Relaxed point defects in Ge5As4 (Pnma)

Each is one defect in a periodic cell, named by the atoms that it adds and removes. Nearby atoms may have rearranged, and its site needn't be the most stable one. Unless it was free, the lattice is the bulk crystal's, which may come from another functional.

In in place of one Ge atom (As96Ge119In, charge +1), relaxed in r2SCAN:
216
Lattice="0 11.3728 0 0 0 21.7419 33.2059 0 0" pbc="T T T"
As 29.747 2.832 0.011
As 29.748 6.621 0.008
As 29.748 10.411 0.012
Ge 1.923 2.832 0.146
As 10.967 4.748 0.105
Ge 1.921 6.623 0.145
As 10.965 8.531 0.105
Ge 1.925 10.415 0.148
As 7.286 2.839 0.174
As 7.222 6.634 0.207
As 7.28 10.434 0.176
As 11.098 0.951 0.387
Ge 9.613 6.638 0.942
Ge 9.664 2.843 0.989
Ge 9.659 10.434 0.989
Ge 25.772 2.837 1.334
Ge 25.772 6.626 1.334
Ge 25.772 10.416 1.335
Ge 32.631 0.935 1.914
Ge 32.63 4.725 1.912
Ge 32.631 8.519 1.913
Ge 23.426 2.837 2.052
Ge 23.426 6.629 2.053
Ge 23.426 10.421 2.052
As 0.92 2.831 2.379
As 0.919 6.622 2.378
As 0.922 10.414 2.381
Ge 29.705 2.834 2.494
Ge 29.706 6.625 2.492
Ge 29.705 10.416 2.495
Ge 27.35 2.832 3.194
Ge 27.35 6.623 3.193
Ge 27.35 10.415 3.195
As 22.572 0.942 3.361
Ge 9.631 2.865 3.445
As 22.574 4.733 3.359
Ge 9.646 6.64 3.418
As 22.574 8.525 3.359
Ge 9.634 10.413 3.445
As 30.851 0.939 3.582
As 30.851 4.73 3.581
As 30.851 8.52 3.582
As 11.038 0.953 4.145
As 11.054 4.749 4.157
As 11.054 8.528 4.16
As 7.305 2.851 4.278
As 7.315 6.637 4.268
As 7.308 10.422 4.277
Ge 26.725 0.937 4.528
Ge 26.727 4.728 4.528
Ge 26.726 8.518 4.527
Ge 24.331 0.941 5.067
Ge 24.332 4.733 5.066
Ge 24.331 8.524 5.066
Ge 7.667 0.949 5.812
Ge 7.675 4.745 5.812
Ge 7.676 8.527 5.812
Ge 10.06 0.954 6.371
Ge 10.066 4.749 6.379
Ge 10.066 8.528 6.382
As 23.952 2.838 6.598
As 23.952 6.629 6.598
As 23.951 10.419 6.599
As 27.688 0.944 6.761
As 27.688 4.735 6.761
As 27.688 8.526 6.76
As 14.195 0.953 7.294
As 14.194 4.746 7.294
As 14.195 8.533 7.295
As 5.886 0.942 7.497
Ge 26.271 2.84 7.481
As 5.895 4.734 7.497
Ge 26.271 6.631 7.481
As 5.896 8.523 7.497
Ge 26.271 10.422 7.48
Ge 10.7 2.848 7.702
Ge 10.701 6.637 7.716
Ge 10.7 10.431 7.7
Ge 13.058 2.849 8.391
Ge 13.06 6.639 8.396
Ge 13.058 10.43 8.39
As 17.478 2.852 8.485
As 17.477 6.643 8.485
As 17.478 10.434 8.485
Ge 6.752 2.834 8.804
Ge 6.753 6.627 8.805
Ge 6.754 10.421 8.802
Ge 15.984 0.956 8.956
Ge 15.984 4.747 8.956
Ge 15.984 8.539 8.957
Ge 9.094 2.843 9.541
Ge 9.096 10.42 9.54
Ge 9.093 6.631 9.55
Ge 26.188 2.844 9.948
Ge 26.187 6.635 9.949
Ge 26.188 10.426 9.948
As 23.802 2.848 10.664
Ge 18.501 2.853 10.712
Ge 18.5 6.645 10.712
As 23.8 6.638 10.66
Ge 18.501 10.435 10.713
As 23.802 10.427 10.664
As 27.542 0.949 10.76
As 27.542 4.74 10.761
As 27.542 8.531 10.76
As 20.065 0.957 10.877
As 13.104 2.853 10.87
As 20.064 4.749 10.878
As 13.106 6.643 10.875
As 20.065 8.539 10.877
As 13.104 10.434 10.869
Ge 14.668 0.957 11.032
As 5.607 2.834 10.969
Ge 14.671 4.747 11.034
As 5.597 6.63 10.96
Ge 14.67 8.539 11.033
As 5.608 10.423 10.966
As 9.354 0.945 11.082
As 9.342 4.734 11.094
As 9.345 8.527 11.093
Ge 6.966 0.942 11.782
Ge 6.947 4.736 11.781
Ge 6.95 8.522 11.778
Ge 24.061 0.952 12.209
Ge 24.06 4.746 12.209
Ge 24.06 8.531 12.209
Ge 17.188 2.852 12.788
Ge 17.187 6.642 12.789
Ge 17.187 10.434 12.788
Ge 26.406 0.951 12.925
Ge 26.406 4.74 12.926
Ge 26.406 8.535 12.926
As 15.693 0.957 13.257
As 15.693 4.747 13.259
As 15.693 8.539 13.258
Ge 20.116 0.954 13.359
Ge 20.115 4.745 13.36
Ge 20.115 8.536 13.359
Ge 22.468 0.954 14.06
Ge 22.468 4.744 14.061
Ge 22.468 8.536 14.06
As 27.263 2.845 14.234
Ge 6.881 4.746 14.247
As 27.26 6.637 14.232
Ge 6.88 8.515 14.246
As 27.263 10.429 14.234
Ge 6.916 0.945 14.253
As 18.973 2.85 14.452
As 18.973 6.641 14.452
As 18.973 10.432 14.451
As 5.499 2.833 14.993
As 5.469 6.63 14.999
As 5.498 10.427 14.99
As 9.253 0.943 15.099
As 9.216 4.753 15.07
As 9.215 8.511 15.07
Ge 23.105 2.848 15.39
Ge 23.106 6.639 15.389
Ge 23.106 10.43 15.39
Ge 25.498 2.847 15.935
Ge 25.498 6.638 15.936
Ge 25.498 10.43 15.935
Ge 8.895 2.863 16.613
Ge 8.879 6.632 16.635
Ge 8.891 10.399 16.616
Ge 6.506 2.846 17.202
Ge 6.492 6.629 17.206
Ge 6.502 10.412 17.202
As 25.883 0.952 17.466
As 25.883 4.742 17.466
As 25.882 8.534 17.466
As 22.148 2.845 17.627
As 22.149 6.637 17.626
As 22.147 10.428 17.627
As 2.381 6.626 18.144
As 2.401 2.833 18.15
As 2.401 10.42 18.151
Ge 23.565 0.95 18.341
As 10.676 3.005 18.256
Ge 23.565 4.741 18.341
Ge 23.565 8.532 18.341
As 10.668 10.269 18.261
As 10.619 6.638 18.373
Ge 5.9 0.943 18.535
Ge 5.878 4.732 18.544
Ge 5.876 8.525 18.543
Ge 3.52 4.737 19.244
Ge 3.519 8.516 19.245
Ge 3.524 0.941 19.259
As 32.319 0.937 19.346
As 32.315 4.727 19.34
As 32.316 8.521 19.343
In 10.116 0.954 19.716
Ge 9.821 4.756 19.678
Ge 9.813 8.517 19.681
Ge 0.604 2.833 19.814
Ge 0.598 6.623 19.813
Ge 0.605 10.415 19.817
Ge 7.453 0.948 20.394
Ge 7.465 4.748 20.393
Ge 7.457 8.522 20.397
Ge 23.643 0.943 20.809
Ge 23.644 4.734 20.809
Ge 23.644 8.525 20.809
As 26.029 0.941 21.534
As 26.031 4.732 21.531
As 26.031 8.521 21.533
Ge 31.308 0.935 21.583
As 22.292 2.838 21.629
Ge 31.31 4.724 21.58
As 22.292 6.629 21.629
Ge 31.31 8.517 21.581
As 22.291 10.42 21.629
As 3.489 0.938 21.731
As 3.485 4.727 21.72
As 3.487 8.519 21.721

In in place of one Ge atom (As96Ge119In, charge -1), relaxed in r2SCAN:
216
Lattice="0 11.3728 0 0 0 21.7419 33.2059 0 0" pbc="T T T"
As 29.734 2.843 0.03
As 29.733 6.634 0.033
As 29.734 10.425 0.03
Ge 1.915 2.841 0.131
As 10.91 4.723 0.108
Ge 1.919 6.634 0.132
As 10.91 8.547 0.11
Ge 1.916 10.427 0.131
As 7.163 2.831 0.231
As 7.193 6.635 0.185
As 7.163 10.439 0.23
As 10.996 0.948 0.342
Ge 9.554 2.832 0.947
Ge 9.572 6.635 0.908
Ge 9.553 10.438 0.946
Ge 25.768 2.843 1.333
Ge 25.768 6.634 1.333
Ge 25.768 10.425 1.333
Ge 32.622 0.948 1.918
Ge 32.623 4.739 1.917
Ge 32.623 8.529 1.918
Ge 23.42 2.843 2.044
Ge 23.42 6.634 2.045
Ge 23.42 10.425 2.044
As 0.91 2.843 2.371
As 0.912 6.634 2.372
As 0.91 10.425 2.371
Ge 29.7 2.843 2.506
Ge 29.699 6.634 2.508
Ge 29.7 10.425 2.506
Ge 27.346 2.843 3.196
Ge 27.345 6.633 3.197
Ge 27.346 10.424 3.196
As 22.547 0.948 3.343
As 22.546 4.738 3.343
As 22.546 8.53 3.343
Ge 9.616 2.858 3.405
Ge 9.635 6.636 3.384
Ge 9.615 10.41 3.405
As 30.843 0.948 3.594
As 30.843 4.738 3.594
As 30.843 8.53 3.594
As 11.028 0.947 4.117
As 11.042 4.742 4.131
As 11.044 8.528 4.131
As 7.306 2.848 4.305
As 7.317 6.634 4.285
As 7.304 10.422 4.304
Ge 26.695 0.947 4.518
Ge 26.694 4.738 4.519
Ge 26.694 8.529 4.519
Ge 24.303 0.948 5.054
Ge 24.303 4.74 5.054
Ge 24.303 8.529 5.054
Ge 7.692 0.948 5.827
Ge 7.695 4.744 5.824
Ge 7.696 8.526 5.822
Ge 10.086 0.949 6.353
Ge 10.088 4.746 6.361
Ge 10.089 8.523 6.361
As 23.915 2.844 6.585
As 23.914 6.635 6.586
As 23.915 10.425 6.585
As 27.649 0.948 6.755
As 27.648 4.739 6.756
As 27.648 8.53 6.756
As 14.231 0.948 7.281
As 14.231 4.74 7.282
As 14.231 8.529 7.282
As 5.936 0.947 7.534
Ge 26.231 2.843 7.469
As 5.939 4.742 7.533
Ge 26.231 6.635 7.469
As 5.941 8.527 7.532
Ge 26.231 10.426 7.469
Ge 10.715 2.844 7.686
Ge 10.717 6.634 7.701
Ge 10.715 10.426 7.685
Ge 13.074 2.843 8.364
Ge 13.077 6.634 8.371
Ge 13.073 10.425 8.364
As 17.508 2.842 8.488
As 17.508 6.634 8.488
As 17.508 10.426 8.488
Ge 6.799 2.842 8.834
Ge 6.8 6.634 8.836
Ge 6.798 10.426 8.835
Ge 16.007 0.948 8.948
Ge 16.008 4.738 8.948
Ge 16.008 8.531 8.948
Ge 9.143 2.846 9.552
Ge 9.142 6.634 9.563
Ge 9.143 10.423 9.551
Ge 26.156 2.843 9.936
Ge 26.156 6.634 9.935
Ge 26.156 10.425 9.936
As 27.514 0.948 10.745
Ge 18.507 2.843 10.72
As 23.773 2.843 10.658
As 27.514 4.739 10.745
Ge 18.507 6.635 10.72
As 23.773 6.634 10.657
As 27.514 8.53 10.745
Ge 18.507 10.425 10.72
As 23.773 10.425 10.658
As 20.072 0.948 10.898
As 13.123 2.844 10.851
As 20.071 4.739 10.898
As 13.126 6.634 10.856
As 20.072 8.53 10.898
As 13.122 10.425 10.851
Ge 14.683 0.948 11.016
As 5.673 2.839 11
Ge 14.685 4.738 11.017
As 5.663 6.634 10.993
Ge 14.685 8.531 11.018
As 5.673 10.43 11.001
As 9.417 0.948 11.09
As 9.401 4.737 11.105
As 9.401 8.532 11.104
Ge 7.033 0.948 11.821
Ge 7.009 4.741 11.821
Ge 7.009 8.528 11.821
Ge 24.042 0.948 12.203
Ge 24.042 4.739 12.203
Ge 24.042 8.529 12.203
Ge 17.185 2.843 12.793
Ge 17.185 6.634 12.792
Ge 17.185 10.425 12.793
Ge 26.389 0.948 12.915
Ge 26.389 4.738 12.915
Ge 26.389 8.529 12.915
As 15.692 0.948 13.252
As 15.692 4.738 13.253
As 15.692 8.53 13.254
Ge 20.112 0.948 13.376
Ge 20.112 4.739 13.376
Ge 20.112 8.53 13.376
Ge 22.465 0.948 14.067
Ge 22.466 4.738 14.067
Ge 22.466 8.529 14.067
As 27.262 2.843 14.214
As 27.262 6.634 14.214
As 27.262 10.425 14.214
Ge 6.973 0.946 14.287
Ge 6.926 4.75 14.282
Ge 6.927 8.519 14.282
As 18.968 2.843 14.463
As 18.968 6.634 14.463
As 18.968 10.425 14.463
As 5.552 2.831 15.014
As 5.502 6.635 15.004
As 5.549 10.436 15.013
As 9.292 0.948 15.146
As 9.242 4.759 15.113
As 9.242 8.509 15.114
Ge 23.113 2.843 15.391
Ge 23.113 6.634 15.391
Ge 23.112 10.425 15.391
Ge 25.505 2.842 15.924
Ge 25.505 6.634 15.924
Ge 25.505 10.425 15.924
Ge 8.948 2.868 16.668
Ge 8.895 6.633 16.68
Ge 8.948 10.4 16.668
Ge 6.547 2.828 17.238
Ge 6.503 6.635 17.226
Ge 6.546 10.441 17.236
As 25.891 0.947 17.456
As 25.891 4.738 17.456
As 25.891 8.529 17.456
As 22.158 2.843 17.628
As 22.158 6.634 17.628
As 22.158 10.425 17.628
As 2.347 2.847 18.137
As 2.369 6.634 18.148
As 2.347 10.421 18.136
As 10.801 3.011 18.229
As 10.801 10.257 18.229
Ge 23.575 0.948 18.343
Ge 23.575 4.739 18.342
Ge 23.575 8.53 18.343
As 10.627 6.635 18.413
Ge 5.902 0.947 18.595
Ge 5.891 4.729 18.553
Ge 5.89 8.541 18.553
Ge 3.52 0.947 19.198
Ge 3.527 4.73 19.219
Ge 3.526 8.538 19.219
As 32.288 0.947 19.354
As 32.287 4.742 19.356
As 32.286 8.526 19.355
In 10.041 0.947 19.63
Ge 9.809 4.711 19.655
Ge 9.81 8.558 19.656
Ge 0.582 2.846 19.811
Ge 0.588 6.635 19.811
Ge 0.582 10.422 19.811
Ge 7.528 0.949 20.407
Ge 7.469 4.708 20.417
Ge 7.468 8.561 20.416
Ge 23.651 0.947 20.809
Ge 23.651 4.738 20.809
Ge 23.651 8.529 20.809
As 26.035 0.947 21.528
As 26.034 4.738 21.529
As 26.034 8.53 21.529
Ge 31.299 0.948 21.589
As 22.292 2.843 21.617
Ge 31.297 4.74 21.59
As 22.292 6.634 21.617
Ge 31.298 8.528 21.59
As 22.292 10.425 21.617
As 3.473 0.948 21.693
As 3.475 4.736 21.708
As 3.475 8.532 21.708

In in place of one Ge atom (As96Ge119In, atomic moments summing to 0.6 μB), relaxed in r2SCAN:
216
Lattice="0 11.3728 0 0 0 21.7419 33.2059 0 0" pbc="T T T"
As 29.739 2.842 0.023
As 29.742 6.634 0.023
As 29.74 10.426 0.023
Ge 1.916 2.845 0.136
As 10.935 4.735 0.112
Ge 1.918 6.635 0.138
As 10.933 8.532 0.112
Ge 1.916 10.424 0.136
As 7.236 2.839 0.185
As 7.198 6.635 0.202
As 7.234 10.429 0.186
As 11.048 0.948 0.38
Ge 9.585 6.633 0.93
Ge 9.612 2.837 0.979
Ge 9.611 10.431 0.978
Ge 25.768 2.843 1.333
Ge 25.768 6.634 1.333
Ge 25.768 10.425 1.333
Ge 32.625 0.948 1.914
Ge 32.625 4.739 1.914
Ge 32.625 8.529 1.914
Ge 23.421 2.843 2.044
Ge 23.421 6.634 2.044
Ge 23.421 10.425 2.044
As 0.916 2.843 2.371
As 0.917 6.634 2.373
As 0.916 10.425 2.371
Ge 29.698 2.843 2.505
Ge 29.698 6.634 2.505
Ge 29.698 10.425 2.505
Ge 27.344 2.843 3.197
Ge 27.344 6.635 3.197
Ge 27.344 10.425 3.197
As 22.553 0.948 3.345
As 22.552 4.738 3.345
As 22.552 8.529 3.345
Ge 9.619 2.861 3.434
Ge 9.632 6.635 3.405
Ge 9.618 10.407 3.433
As 30.849 0.948 3.589
As 30.849 4.738 3.588
As 30.849 8.53 3.588
As 11.027 0.947 4.131
As 11.045 4.746 4.141
As 11.046 8.524 4.142
As 7.302 2.849 4.297
As 7.307 6.635 4.278
As 7.301 10.419 4.295
Ge 26.701 0.947 4.522
Ge 26.701 4.738 4.522
Ge 26.701 8.53 4.522
Ge 24.308 0.948 5.056
Ge 24.308 4.74 5.056
Ge 24.307 8.529 5.056
Ge 7.679 0.946 5.823
Ge 7.685 4.747 5.821
Ge 7.685 8.523 5.821
Ge 10.073 0.948 6.364
Ge 10.078 4.745 6.368
Ge 10.078 8.524 6.369
As 23.918 2.844 6.586
As 23.918 6.635 6.587
As 23.919 10.425 6.586
As 27.654 0.948 6.759
As 27.654 4.739 6.759
As 27.654 8.53 6.759
As 14.223 0.948 7.284
As 14.222 4.74 7.284
As 14.222 8.528 7.285
As 5.918 0.947 7.525
Ge 26.235 2.843 7.47
As 5.924 4.74 7.524
Ge 26.235 6.634 7.47
As 5.924 8.527 7.523
Ge 26.235 10.425 7.47
Ge 10.718 2.844 7.688
Ge 10.718 6.634 7.701
Ge 10.718 10.425 7.689
Ge 13.076 2.843 8.373
Ge 13.076 6.634 8.377
Ge 13.076 10.425 8.373
As 17.5 2.844 8.489
As 17.5 6.634 8.489
As 17.5 10.425 8.489
Ge 6.788 2.841 8.824
Ge 6.789 6.634 8.825
Ge 6.789 10.425 8.824
Ge 16.003 0.948 8.952
Ge 16.003 4.739 8.953
Ge 16.003 8.53 8.953
Ge 9.133 2.844 9.544
Ge 9.133 10.423 9.545
Ge 9.131 6.634 9.554
Ge 26.156 2.843 9.936
Ge 26.156 6.634 9.936
Ge 26.156 10.425 9.936
As 27.514 0.947 10.745
Ge 18.507 2.843 10.721
As 23.774 2.843 10.66
As 27.514 4.738 10.745
Ge 18.507 6.635 10.722
As 23.774 6.634 10.659
As 27.514 8.529 10.746
Ge 18.507 10.425 10.721
As 23.774 10.425 10.659
As 20.07 0.948 10.894
As 13.118 2.844 10.854
As 20.069 4.739 10.894
As 13.12 6.634 10.857
As 20.07 8.53 10.894
As 13.118 10.424 10.854
Ge 14.68 0.948 11.022
As 5.656 2.837 10.99
Ge 14.682 4.738 11.025
As 5.646 6.634 10.982
Ge 14.682 8.53 11.024
As 5.656 10.431 10.99
As 9.401 0.947 11.085
As 9.388 4.737 11.096
As 9.388 8.531 11.097
Ge 7.019 0.947 11.806
Ge 6.997 4.74 11.8
Ge 6.997 8.527 11.8
Ge 24.041 0.948 12.205
Ge 24.041 4.739 12.205
Ge 24.041 8.53 12.205
Ge 17.185 2.844 12.793
Ge 17.185 6.634 12.793
Ge 17.185 10.425 12.793
Ge 26.388 0.948 12.915
Ge 26.388 4.738 12.915
Ge 26.388 8.529 12.916
As 15.69 0.948 13.253
As 15.69 4.738 13.256
As 15.69 8.53 13.256
Ge 20.111 0.948 13.375
Ge 20.11 4.739 13.375
Ge 20.11 8.53 13.375
Ge 22.464 0.947 14.067
Ge 22.464 4.738 14.067
Ge 22.464 8.529 14.067
As 27.257 2.843 14.217
As 27.257 6.634 14.216
As 27.257 10.425 14.217
Ge 6.961 0.946 14.272
Ge 6.918 4.748 14.262
Ge 6.918 8.518 14.262
As 18.965 2.843 14.463
As 18.964 6.634 14.463
As 18.965 10.425 14.463
As 5.536 2.833 14.996
As 5.5 6.633 15
As 5.534 10.432 14.994
As 9.288 0.945 15.128
As 9.242 4.758 15.094
As 9.243 8.512 15.09
Ge 23.109 2.842 15.392
Ge 23.109 6.633 15.392
Ge 23.109 10.424 15.392
Ge 25.502 2.844 15.927
Ge 25.502 6.634 15.927
Ge 25.502 10.425 15.927
Ge 8.916 2.867 16.638
Ge 8.917 10.398 16.639
Ge 8.888 6.637 16.654
Ge 6.524 2.844 17.216
Ge 6.501 6.634 17.217
Ge 6.525 10.424 17.214
As 25.892 0.948 17.457
As 25.892 4.739 17.458
As 25.892 8.53 17.457
As 22.157 2.843 17.629
As 22.157 6.634 17.629
As 22.157 10.425 17.629
As 2.372 2.843 18.141
As 2.368 6.634 18.143
As 2.374 10.426 18.141
Ge 23.576 0.947 18.34
As 10.717 3.005 18.258
Ge 23.576 4.739 18.34
Ge 23.576 8.53 18.34
As 10.717 10.264 18.262
As 10.623 6.633 18.392
Ge 5.886 0.946 18.545
Ge 5.87 4.734 18.544
Ge 5.87 8.534 18.541
Ge 3.515 0.948 19.233
Ge 3.514 4.738 19.232
Ge 3.515 8.53 19.231
As 32.298 0.948 19.348
As 32.3 4.738 19.35
As 32.301 8.531 19.349
In 10.079 0.949 19.694
Ge 9.807 4.74 19.675
Ge 9.806 8.526 19.674
Ge 0.59 2.842 19.811
Ge 0.589 6.634 19.812
Ge 0.591 10.427 19.811
Ge 7.46 0.947 20.394
Ge 7.456 4.743 20.396
Ge 7.455 8.527 20.396
Ge 23.654 0.947 20.806
Ge 23.654 4.738 20.806
Ge 23.654 8.529 20.806
As 26.037 0.948 21.53
As 26.037 4.738 21.53
As 26.037 8.53 21.53
Ge 31.302 0.948 21.586
As 22.296 2.843 21.615
Ge 31.302 4.737 21.587
As 22.297 6.634 21.616
Ge 31.302 8.531 21.586
As 22.296 10.425 21.616
As 3.477 0.948 21.713
As 3.48 4.739 21.712
As 3.481 8.531 21.711
